Relaxed point defects in MnFe5Al6 (Cmmm)

Each is one defect in a periodic cell, named by the atoms that it adds and removes. Nearby atoms may have rearranged, and its site needn't be the most stable one. Unless it was free, the lattice is the bulk crystal's, which may come from another functional.

One Mn vacancy (Al36Fe30Mn5, net moment 0.1 μB), relaxed in r2SCAN:
71
Lattice="-5.6008 -5.6155 7.4161 5.6008 -5.6155 7.4161 -22.4034 0 14.8321" pbc="T T T"
Fe -1.866 -1.875 3.682
Al -1.857 -3.738 5.557
Al 1.857 -3.738 5.557
Al -3.729 -1.864 5.561
Mn -1.847 -5.616 7.416
Mn 1.847 -5.616 7.416
Fe -7.495 -3.702 7.416
Fe -3.707 -3.702 7.416
Fe -5.601 -1.887 7.416
Mn -11.202 0 7.416
Al -7.467 -5.616 9.218
Al -3.735 -5.616 9.218
Al -5.601 -3.745 9.216
Al 0 -5.616 9.278
Al -9.345 -3.738 9.275
Al -11.202 -1.864 9.301
Fe -3.735 -7.49 11.098
Fe 0 -7.494 11.136
Fe -9.334 -5.616 11.115
Fe -5.601 -5.616 11.053
Fe -1.867 -5.616 11.115
Fe -11.202 -3.737 11.136
Fe -7.467 -3.741 11.098
Fe -13.068 -1.875 11.15
Al -5.601 -7.48 12.947
Al -7.463 -5.616 12.948
Al -3.739 -5.616 12.948
Al 0 -9.361 13.033
Al -1.872 -7.48 12.977
Al -11.202 -5.616 12.98
Al -13.074 -3.751 12.977
Al -9.33 -3.751 12.977
Al -14.946 -1.878 12.973
Fe -5.601 -9.317 14.832
Fe -7.445 -7.486 14.832
Fe -3.757 -7.486 14.832
Mn -13.084 -5.616 14.832
Mn -9.319 -5.616 14.832
Fe -18.646 -3.745 14.832
Fe -14.959 -3.745 14.832
Fe -16.803 -1.914 14.832
Al -22.403 -1.87 16.632
Al -7.457 -9.353 16.691
Al -13.074 -7.48 16.688
Al -9.33 -7.48 16.688
Al -18.664 -5.616 16.716
Al -14.941 -5.616 16.716
Al -11.202 -5.616 16.685
Al -20.532 -3.751 16.688
Al -16.803 -3.751 16.717
Fe -9.336 -9.356 18.514
Fe -11.202 -7.494 18.528
Fe -20.536 -5.616 18.549
Fe -13.069 -5.616 18.549
Fe -22.403 -3.737 18.528
Fe -14.936 -7.49 18.566
Fe -16.803 -5.616 18.611
Fe -18.669 -3.741 18.566
Al -11.202 -9.367 20.363
Al -16.803 -7.486 20.449
Al -13.058 -7.493 20.39
Al -22.403 -5.616 20.387
Al -18.668 -5.616 20.447
Al -14.937 -5.616 20.447
Fe -16.803 -9.344 22.248
Fe -18.697 -7.529 22.248
Fe -14.909 -7.529 22.248
Al -18.674 -9.367 24.104
Al -24.26 -7.493 24.107
Al -20.547 -7.493 24.107
Fe -20.537 -9.356 25.982

One Fe vacancy (Al36Fe29Mn6, net moment 6.1 μB), relaxed in r2SCAN:
71
Lattice="-5.6008 -5.6155 7.4161 5.6008 -5.6155 7.4161 -22.4034 0 14.8321" pbc="T T T"
Fe -1.899 -1.877 3.708
Al -1.881 -3.724 5.554
Al 1.881 -3.724 5.554
Al -3.753 -1.875 5.603
Mn -5.601 -5.617 7.435
Fe -9.334 -1.897 7.437
Fe -7.465 -3.721 7.46
Fe -3.737 -3.721 7.46
Al 0 -5.636 9.23
Al -7.482 -5.636 9.275
Al -3.719 -5.636 9.275
Al -9.354 -3.759 9.274
Al -11.202 -1.876 9.273
Al -5.601 -3.755 9.363
Fe -3.702 -7.492 11.124
Fe 0 -7.491 11.124
Fe -9.383 -5.667 11.124
Fe -5.601 -5.652 11.124
Fe -1.818 -5.667 11.124
Fe -11.202 -3.775 11.124
Fe -7.528 -3.799 11.124
Fe -13.031 -1.881 11.124
Al -14.928 -1.877 12.886
Al 0 -9.342 13.018
Al -5.601 -7.49 12.975
Al -1.848 -7.491 13.019
Al -11.202 -5.636 13.018
Al -7.482 -5.636 12.974
Al -3.719 -5.636 12.974
Al -13.05 -3.759 12.974
Al -9.354 -3.759 12.974
Fe -16.803 -1.903 14.717
Fe -5.601 -9.337 14.815
Mn -5.601 -5.617 14.813
Fe -14.938 -3.721 14.788
Fe -11.202 -7.519 14.947
Fe -7.469 -7.512 14.853
Mn -13.064 -5.622 14.882
Mn -9.339 -5.622 14.882
Al -16.803 -3.727 16.647
Al -7.449 -9.374 16.69
Al -18.65 -5.605 16.696
Al -14.955 -5.605 16.696
Al -20.523 -3.724 16.694
Al -22.403 -1.875 16.69
Al -13.077 -7.492 16.779
Al -9.327 -7.492 16.779
Al -11.202 -5.605 16.775
Fe -9.274 -9.414 18.54
Fe -14.973 -7.497 18.54
Fe -20.48 -5.56 18.54
Fe -16.803 -5.587 18.54
Fe -13.125 -5.56 18.54
Fe -22.403 -3.703 18.54
Fe -18.617 -3.687 18.54
Al -11.202 -9.37 20.301
Al -13.077 -7.492 20.302
Al -22.403 -5.605 20.305
Al -16.803 -7.491 20.391
Al -18.65 -5.605 20.384
Al -14.955 -5.605 20.384
Fe -13.066 -9.336 22.204
Fe -18.671 -7.512 22.228
Fe -14.934 -7.512 22.228
Mn -24.266 -5.622 22.198
Mn -20.541 -5.622 22.198
Fe -16.803 -9.337 22.266
Al -18.683 -9.339 24.11
Al -24.252 -7.491 24.062
Al -20.555 -7.491 24.062
Fe -20.589 -9.303 25.956

One Al vacancy (Al35Fe30Mn6, net moment 3.9 μB), relaxed in r2SCAN:
71
Lattice="-5.6008 -5.6155 7.4161 5.6008 -5.6155 7.4161 -22.4034 0 14.8321" pbc="T T T"
Fe -1.852 -1.852 3.704
Al -1.857 -3.741 5.54
Al 1.857 -3.741 5.54
Al -3.729 -1.871 5.533
Mn -1.884 -5.604 7.424
Mn 1.884 -5.604 7.424
Fe -3.723 -3.71 7.363
Fe -5.601 -1.91 7.367
Al 0 -5.605 9.278
Al -7.36 -5.486 9.282
Al -3.841 -5.486 9.282
Al -9.316 -3.736 9.28
Al -11.202 -1.88 9.28
Fe -3.749 -7.468 11.12
Fe 0 -7.48 11.105
Fe -9.317 -5.601 11.122
Fe -1.885 -5.601 11.122
Fe -11.202 -3.736 11.124
Fe -13.09 -1.887 11.124
Fe -5.601 -5.601 11.16
Fe -7.461 -3.737 11.165
Al -1.871 -7.486 12.949
Al 0 -9.355 12.951
Al -5.601 -7.489 12.985
Al -11.202 -5.612 12.96
Al -7.468 -5.614 12.993
Al -3.734 -5.614 12.993
Al -13.062 -3.742 12.99
Al -9.341 -3.742 12.99
Al -14.934 -1.875 12.996
Fe -5.601 -9.334 14.837
Fe -1.877 -9.325 14.779
Fe -7.48 -7.521 14.838
Fe -3.721 -7.521 14.838
Mn -13.057 -5.638 14.84
Mn -9.346 -5.638 14.84
Mn -16.803 -5.622 14.857
Fe -18.685 -3.721 14.854
Fe -14.921 -3.721 14.854
Fe -16.803 -1.884 14.854
Al -7.486 -9.351 16.696
Al -12.931 -7.624 16.689
Al -9.472 -7.624 16.689
Al -18.71 -5.659 16.694
Al -14.895 -5.659 16.694
Al -11.202 -5.64 16.698
Al -20.549 -3.743 16.694
Al -16.803 -3.744 16.696
Al -22.403 -1.839 16.692
Fe -14.914 -7.502 18.54
Fe -20.55 -5.639 18.537
Fe -16.803 -5.627 18.524
Fe -13.055 -5.639 18.537
Fe -22.403 -3.739 18.537
Fe -18.685 -3.74 18.523
Fe -9.341 -9.353 18.581
Fe -11.202 -7.501 18.585
Al -11.202 -9.356 20.41
Al -16.803 -7.489 20.381
Al -13.07 -7.49 20.412
Al -22.403 -5.613 20.406
Al -18.673 -5.614 20.369
Al -14.932 -5.614 20.369
Fe -16.803 -9.339 22.255
Fe -18.655 -7.49 22.253
Fe -14.95 -7.49 22.253
Al -18.657 -9.358 24.11
Al -24.31 -7.452 24.11
Al -20.497 -7.452 24.11
Fe -20.521 -9.356 25.939
Mn -22.403 -11.206 29.625
